Relaxed structures: Cmcm Pd3Te2(010) on Fm-3m Cu(100)

2 cells of Pd3Te2(010) on 10 of Cu(100), with [001] along [01-2]; the film is strained by +3.0% and +0.1% in the plane and −1.8% along its normal. The learned potential PET-MAD placed the film on the substrate, for up to three pairs of terminations. DFT then relaxed up to 6 Å on each side of the interface, with the rest of the substrate held and the rest of the film rigid, and the same atoms of each slab alone.

The interface (70 Cu, 24 Pd and 16 Te atoms), relaxed in r2SCAN+rVV10:
110
Lattice="2.5239 7.5718 0 -7.5718 2.5239 0 0 0 38.4" pbc="T T F"
Cu -5.048 2.523 7.692
Cu -2.524 2.523 7.692
Cu 0 2.523 7.692
Cu -5.048 5.047 7.692
Cu -2.524 5.047 7.692
Cu 0 5.047 7.692
Cu -5.048 7.571 7.692
Cu -2.524 7.57 7.692
Cu 0 7.57 7.692
Cu 2.524 7.571 7.692
Cu -1.263 1.261 9.411
Cu -6.311 3.785 9.411
Cu -3.787 3.785 9.411
Cu -1.263 3.784 9.411
Cu 1.261 3.784 9.411
Cu -3.787 6.308 9.411
Cu -1.263 6.308 9.411
Cu 1.261 6.308 9.411
Cu -3.787 8.832 9.411
Cu -1.263 8.832 9.411
Cu 0.001 0.001 11.188
Cu -5.047 2.525 11.188
Cu -2.523 2.525 11.188
Cu 0.001 2.525 11.188
Cu -5.047 5.049 11.188
Cu -2.523 5.049 11.188
Cu 0.001 5.049 11.188
Cu -5.047 7.573 11.188
Cu -2.523 7.573 11.188
Cu 0.001 7.573 11.188
Cu -3.786 1.262 12.942
Cu -1.262 1.262 12.942
Cu -6.31 3.786 12.942
Cu -3.786 3.786 12.942
Cu -1.262 3.786 12.942
Cu 1.262 3.786 12.942
Cu -3.786 6.31 12.942
Cu -1.262 6.31 12.942
Cu 1.262 6.31 12.942
Cu -3.786 8.834 12.942
Cu -5.039 2.52 14.745
Cu -0.007 2.524 14.733
Cu -5.054 5.047 14.735
Cu -2.511 5.047 14.745
Cu -0.007 5.055 14.742
Cu -5.053 7.558 14.75
Cu -2.509 7.564 14.741
Cu 2.512 7.562 14.748
Cu -2.522 2.533 14.752
Cu -0.005 7.576 14.758
Cu -1.268 1.275 16.549
Cu -6.322 3.783 16.521
Cu -3.787 3.811 16.538
Cu 1.232 3.756 16.543
Cu -3.761 6.273 16.54
Cu 1.219 6.282 16.549
Cu -3.768 8.8 16.5
Cu -3.768 1.276 16.578
Cu -1.232 3.82 16.568
Cu -1.264 6.338 16.599
Cu -5.093 2.558 18.238
Cu -4.993 7.461 18.201
Cu -5.067 10.007 18.189
Cu -2.468 2.623 18.27
Cu -0.01 2.465 18.366
Cu -5.08 4.991 18.36
Cu -0.008 5.049 18.382
Cu -2.557 5.103 18.365
Cu -2.535 7.639 18.353
Cu 0.038 7.629 18.404
Pd -3.772 1.69 20.173
Pd -6.557 3.419 20.227
Pd 1.622 6.066 20.166
Pd -1.346 6.419 20.273
Te -5.782 5.93 20.715
Te -2.325 3.995 20.835
Te -3.432 8.569 21.326
Te 0.684 8.021 21.473
Pd -0.387 2.585 22.107
Pd -3.521 6.039 22.211
Pd -4.638 3.41 22.323
Pd 0.1 5.289 22.419
Pd -3.212 8.809 23.936
Pd 0.59 7.576 24.017
Te -6.849 3.811 24.209
Te -1.83 6.193 24.274
Te -3.147 2.539 24.378
Te -5.668 7.482 24.379
Pd -0.626 3.728 24.728
Pd -4.401 5.019 24.734
Pd -1.246 1.297 26.364
Pd -5.032 2.559 26.364
Pd 0.352 6.109 26.363
Pd -3.434 7.37 26.363
Te -0.448 3.701 27.386
Te -4.234 4.963 27.386
Te -1.077 8.118 27.491
Te -4.863 9.38 27.491
Pd -2.818 2.91 28.546
Pd -6.604 4.172 28.546
Pd -1.866 5.754 28.544
Pd -5.652 7.016 28.544
Pd -1.074 8.115 30.107
Pd -4.86 9.377 30.107
Te -1.061 1.837 30.591
Te -4.847 3.099 30.591
Te 0.183 5.566 30.586
Te -3.603 6.828 30.586
Pd -2.331 4.329 30.814
Pd -6.117 5.591 30.814

The strained slab of Cmcm Pd3Te2(010) alone (24 Pd and 16 Te atoms), relaxed in r2SCAN+rVV10:
40
Lattice="2.5239 7.5718 0 -7.5718 2.5239 0 0 0 24" pbc="T T F"
Pd -3.085 1.867 6.854
Pd -6.871 3.129 6.855
Pd -1.472 6.709 6.852
Pd -5.257 7.971 6.854
Te -2.281 4.289 7.351
Te -6.067 5.551 7.351
Te 0.876 7.442 7.579
Te -2.909 8.704 7.579
Pd -0.838 2.296 8.667
Pd -4.625 3.557 8.667
Pd 0.065 5.019 8.667
Pd -3.722 6.28 8.667
Pd 0.875 7.442 10.235
Pd -2.908 8.704 10.235
Te -2.898 2.407 10.663
Te -6.684 3.671 10.664
Te -1.658 6.166 10.664
Te -5.443 7.429 10.662
Pd -0.386 3.657 11.111
Pd -4.173 4.919 11.111
Pd -1.187 1.251 12.701
Pd -4.972 2.513 12.701
Pd 0.411 6.062 12.701
Pd -3.375 7.324 12.701
Te -0.388 3.655 13.724
Te -4.174 4.917 13.724
Te -1.018 8.072 13.828
Te -4.804 9.334 13.828
Pd -2.759 2.863 14.884
Pd -6.545 4.125 14.884
Pd -1.807 5.708 14.882
Pd -5.593 6.97 14.882
Pd -1.014 8.069 16.444
Pd -4.8 9.331 16.444
Te -1.002 1.791 16.929
Te -4.788 3.053 16.929
Te 0.242 5.52 16.923
Te -3.544 6.782 16.923
Pd -2.272 4.282 17.151
Pd -6.058 5.544 17.151

The interface (70 Cu, 24 Pd and 16 Te atoms), relaxed in r2SCAN+rVV10:
110
Lattice="2.5239 7.5718 0 -7.5718 2.5239 0 0 0 36" pbc="T T F"
Cu -5.048 2.523 6.552
Cu -2.524 2.523 6.552
Cu 0 2.523 6.552
Cu -5.048 5.047 6.552
Cu -2.524 5.047 6.552
Cu 0 5.047 6.552
Cu -5.048 7.571 6.552
Cu -2.524 7.57 6.552
Cu 0 7.57 6.552
Cu 2.524 7.571 6.552
Cu -1.263 1.261 8.27
Cu -6.311 3.785 8.27
Cu -3.787 3.785 8.27
Cu -1.263 3.784 8.27
Cu 1.261 3.784 8.27
Cu -3.787 6.308 8.27
Cu -1.263 6.308 8.27
Cu 1.261 6.308 8.27
Cu -3.787 8.832 8.27
Cu -1.263 8.832 8.27
Cu 0.001 0.001 10.048
Cu -5.047 2.525 10.048
Cu -2.523 2.525 10.048
Cu 0.001 2.525 10.048
Cu -5.047 5.049 10.048
Cu -2.523 5.049 10.048
Cu 0.001 5.049 10.048
Cu -5.047 7.573 10.048
Cu -2.523 7.573 10.048
Cu 0.001 7.573 10.048
Cu -3.786 1.262 11.802
Cu -1.262 1.262 11.802
Cu -6.31 3.786 11.802
Cu -3.786 3.786 11.802
Cu -1.262 3.786 11.802
Cu 1.262 3.786 11.802
Cu -3.786 6.31 11.802
Cu -1.262 6.31 11.802
Cu 1.262 6.31 11.802
Cu -3.786 8.834 11.802
Cu -7.564 2.535 13.603
Cu -5.033 2.534 13.596
Cu -2.523 2.525 13.602
Cu -0.011 2.516 13.595
Cu -5.051 5.039 13.603
Cu -2.514 5.039 13.607
Cu -0.01 5.052 13.614
Cu -5.047 7.572 13.622
Cu -2.513 7.57 13.614
Cu -0.008 7.585 13.607
Cu -3.771 1.278 15.437
Cu -1.243 1.278 15.431
Cu 1.216 3.734 15.38
Cu -3.794 3.778 15.43
Cu -1.272 3.773 15.436
Cu -3.754 6.273 15.375
Cu 1.235 6.352 15.367
Cu -3.735 8.883 15.379
Cu -6.305 3.789 15.453
Cu -1.261 6.315 15.461
Cu -5.052 7.574 16.897
Cu -2.52 2.528 17.234
Cu -2.516 5.024 17.203
Cu 0.053 5.035 17.184
Cu -5.071 5.106 17.236
Cu -2.58 7.591 17.201
Cu 0.012 7.605 17.194
Cu -5.003 10.04 17.224
Cu -0.015 2.465 17.285
Cu -5.024 2.589 17.269
Pd -1.234 6.326 19.087
Pd -4.963 7.587 19.3
Pd -6.275 3.801 19.413
Te 1.303 7.625 19.533
Te 0.07 3.817 19.555
Te -3.745 5.017 19.551
Te -2.457 8.865 19.558
Pd -2.453 2.547 19.863
Pd -1.661 4.94 21.543
Pd -0.721 7.726 21.535
Pd -5.444 6.21 21.619
Pd -4.509 9.015 21.6
Te -6.244 3.822 22.462
Te -2.457 2.553 22.593
Te 0.692 5.715 22.697
Te -3.072 6.975 22.696
Pd -0.993 0.542 23.691
Pd -4.835 1.838 23.696
Pd -0.081 3.283 23.695
Pd -3.913 4.575 23.689
Pd 0.7 5.716 25.308
Pd -3.086 6.979 25.308
Te -1.812 4.472 25.748
Te -5.598 5.734 25.748
Te -0.565 8.221 25.748
Te -4.351 9.483 25.748
Pd -0.559 1.928 26.158
Pd -4.345 3.19 26.158
Pd 0.249 4.367 27.731
Pd -3.537 5.629 27.731
Pd 1.143 7.068 27.735
Pd -2.643 8.33 27.735
Te -0.558 1.929 28.807
Te -4.344 3.191 28.807
Te -1.198 6.352 29.066
Te -4.984 7.614 29.066
Pd -2.906 1.2 29.549
Pd -6.692 2.462 29.549
Pd -1.996 3.924 29.543
Pd -5.782 5.186 29.543

The strained slab of Cmcm Pd3Te2(010) alone (24 Pd and 16 Te atoms), relaxed in r2SCAN+rVV10:
40
Lattice="2.5239 7.5718 0 -7.5718 2.5239 0 0 0 24" pbc="T T F"
Pd -1.095 6.335 6.809
Pd -4.897 7.601 6.805
Te 0.17 3.835 7.065
Te -3.616 5.097 7.065
Te 1.418 7.57 7.065
Te -2.37 8.832 7.066
Pd -2.39 2.556 7.538
Pd -6.161 3.813 7.539
Pd -1.642 4.949 9.118
Pd -5.427 6.21 9.116
Pd -0.703 7.765 9.121
Pd -4.488 9.026 9.119
Te -2.421 2.566 10.173
Te -6.206 3.827 10.174
Te 0.725 5.722 10.274
Te -3.062 6.984 10.274
Pd -0.986 0.565 11.315
Pd -4.771 1.827 11.316
Pd -0.072 3.302 11.316
Pd -3.857 4.564 11.317
Pd 0.728 5.72 12.906
Pd -3.058 6.982 12.906
Te -1.785 4.475 13.346
Te -5.57 5.737 13.346
Te -0.537 8.224 13.347
Te -4.323 9.486 13.347
Pd -0.531 1.931 13.757
Pd -4.317 3.193 13.757
Pd 0.277 4.37 15.329
Pd -3.509 5.633 15.329
Pd 1.171 7.071 15.333
Pd -2.615 8.333 15.333
Te -0.53 1.932 16.405
Te -4.316 3.195 16.405
Te -1.171 6.355 16.664
Te -4.956 7.617 16.664
Pd -2.878 1.203 17.147
Pd -6.664 2.465 17.147
Pd -1.968 3.928 17.142
Pd -5.754 5.19 17.142

The interface (70 Cu, 24 Pd and 16 Te atoms), relaxed in r2SCAN+rVV10:
110
Lattice="2.5239 7.5718 0 -7.5718 2.5239 0 0 0 38.4" pbc="T T F"
Cu -5.048 2.523 7.019
Cu -2.524 2.523 7.019
Cu 0 2.523 7.019
Cu -5.048 5.047 7.019
Cu -2.524 5.047 7.019
Cu 0 5.047 7.019
Cu -5.048 7.571 7.019
Cu -2.524 7.57 7.019
Cu 0 7.57 7.019
Cu 2.524 7.571 7.019
Cu -1.263 1.261 8.737
Cu -6.311 3.785 8.737
Cu -3.787 3.785 8.737
Cu -1.263 3.784 8.737
Cu 1.261 3.784 8.737
Cu -3.787 6.308 8.737
Cu -1.263 6.308 8.737
Cu 1.261 6.308 8.737
Cu -3.787 8.832 8.737
Cu -1.263 8.832 8.737
Cu 0.001 0.001 10.514
Cu -5.047 2.525 10.514
Cu -2.523 2.525 10.514
Cu 0.001 2.525 10.514
Cu -5.047 5.049 10.514
Cu -2.523 5.049 10.514
Cu 0.001 5.049 10.514
Cu -5.047 7.573 10.514
Cu -2.523 7.573 10.514
Cu 0.001 7.573 10.514
Cu -3.786 1.262 12.268
Cu -1.262 1.262 12.268
Cu -6.31 3.786 12.268
Cu -3.786 3.786 12.268
Cu -1.262 3.786 12.268
Cu 1.262 3.786 12.268
Cu -3.786 6.31 12.268
Cu -1.262 6.31 12.268
Cu 1.262 6.31 12.268
Cu -3.786 8.834 12.268
Cu -5.05 2.518 14.069
Cu -2.524 2.523 14.076
Cu 0.001 2.531 14.069
Cu -2.516 5.05 14.077
Cu -5.034 5.052 14.078
Cu -0.01 5.054 14.06
Cu -5.048 7.572 14.068
Cu -2.514 7.567 14.06
Cu -0.008 7.569 14.08
Cu 2.509 7.568 14.077
Cu -6.312 3.784 15.836
Cu -1.276 1.278 15.871
Cu -3.771 3.769 15.869
Cu -1.254 3.806 15.889
Cu 1.244 3.819 15.861
Cu -3.75 6.338 15.866
Cu -1.264 6.308 15.925
Cu 1.227 6.283 15.871
Cu -3.773 8.805 15.862
Cu -1.272 8.815 15.89
Cu -5.071 5.112 17.496
Cu -5.024 10.033 17.517
Cu -5.072 2.495 17.652
Cu -2.525 2.529 17.652
Cu 0.019 2.552 17.65
Cu -2.493 5.095 17.691
Cu -0.032 7.519 17.676
Cu -5.045 7.576 17.675
Cu 0.003 5.042 17.774
Cu -2.535 7.575 17.767
Te -0.979 1.015 19.535
Te -4.113 4.051 19.535
Pd -6.152 6.235 19.55
Pd -3.926 8.897 19.576
Pd -3.648 1.225 19.687
Pd -1.405 3.809 19.722
Pd -1.21 6.222 21.565
Pd -4.971 7.47 21.768
Te 0.114 3.738 21.951
Te -2.513 8.707 21.955
Te -3.671 5.048 22.387
Te 1.339 7.359 22.351
Pd -2.471 2.435 22.476
Pd -6.255 3.696 22.514
Pd -1.576 4.839 24.097
Pd -0.753 7.603 24.068
Pd -5.419 6.094 24.19
Pd -4.501 8.856 24.184
Te -2.431 2.431 25.152
Te -6.217 3.693 25.152
Te 0.723 5.586 25.315
Te -3.063 6.848 25.315
Pd -0.998 0.418 26.29
Pd -4.784 1.679 26.29
Pd -0.077 3.181 26.292
Pd -3.863 4.443 26.292
Pd 0.702 5.595 27.868
Pd -3.084 6.857 27.868
Te -1.852 4.225 28.522
Te -5.638 5.487 28.522
Te -0.522 8.213 28.522
Te -4.308 9.475 28.522
Pd -0.558 1.802 28.761
Pd -4.343 3.064 28.761
Pd 0.273 4.278 30.219
Pd -3.513 5.54 30.219
Pd 1.148 6.909 30.225
Pd -2.638 8.171 30.225
Te -1.183 6.22 31.506
Te -4.968 7.482 31.506

The strained slab of Cmcm Pd3Te2(010) alone (24 Pd and 16 Te atoms), relaxed in r2SCAN+rVV10:
40
Lattice="2.5239 7.5718 0 -7.5718 2.5239 0 0 0 25.6" pbc="T T F"
Te -0.313 1.721 6.544
Te -4.098 2.983 6.544
Pd -2.654 1.018 7.784
Pd -6.44 2.28 7.784
Pd -1.765 3.69 7.783
Pd -5.551 4.952 7.784
Pd -0.858 6.11 9.259
Pd -4.645 7.371 9.26
Te 0.387 3.71 9.506
Te -3.399 4.972 9.505
Te 1.578 7.282 9.506
Te -2.207 8.544 9.506
Pd -2.082 2.312 10.164
Pd -5.866 3.572 10.165
Pd -1.658 4.852 11.767
Pd -5.444 6.114 11.767
Pd -0.744 7.594 11.767
Pd -4.53 8.857 11.767
Te -2.445 2.432 12.724
Te -6.231 3.694 12.724
Te 0.71 5.586 12.887
Te -3.076 6.848 12.887
Pd -1.011 0.418 13.862
Pd -4.797 1.68 13.862
Pd -0.09 3.181 13.864
Pd -3.876 4.443 13.864
Pd 0.689 5.595 15.44
Pd -3.097 6.857 15.44
Te -1.865 4.226 16.094
Te -5.651 5.488 16.094
Te -0.535 8.213 16.093
Te -4.321 9.475 16.093
Pd -0.571 1.803 16.332
Pd -4.357 3.064 16.332
Pd 0.259 4.278 17.791
Pd -3.526 5.54 17.791
Pd 1.135 6.909 17.796
Pd -2.651 8.171 17.796
Te -1.196 6.221 19.077
Te -4.982 7.483 19.077
